Relaxed structures from a DFT study of gaseous Y(NH2)2; name: diamidoyttrium

They can include metastable forms and fragments. An ion may have rearranged or come apart. Learned potentials proposed many of the starting structures.

The neutral form of Y(NH2)2 (4 H, 2 N and 1 Y atoms, doublet), relaxed in ωB97X-D3(BJ):
7
pbc="F F F"
Y 1.044 0.291 0.352
N 0.58 0.056 -1.711
H 1.233 0.161 -2.482
H -0.315 -0.177 -2.126
N -0.548 -0.047 1.721
H -1.505 -0.31 1.513
H -0.488 0.026 2.733

The cation of Y(NH2)2 (4 H, 2 N and 1 Y atoms, charge +1, singlet), relaxed in ωB97X-D3(BJ):
7
pbc="F F F"
Y 1.138 0.313 0.387
N 0.57 0.059 -1.581
H 1.115 0.164 -2.433
H -0.365 -0.208 -1.882
N -0.487 -0.037 1.609
H -1.418 -0.276 1.276
H -0.553 -0.014 2.623

The anion of Y(NH2)2 (4 H, 2 N and 1 Y atoms, charge -1, singlet), relaxed in ωB97X-D3(BJ):
7
pbc="F F F"
Y 1.037 0.277 0.352
N 0.57 0.055 -1.751
H 1.277 0.192 -2.47
H -0.293 -0.18 -2.228
N -0.586 -0.06 1.745
H -1.557 -0.31 1.6
H -0.449 0.025 2.751
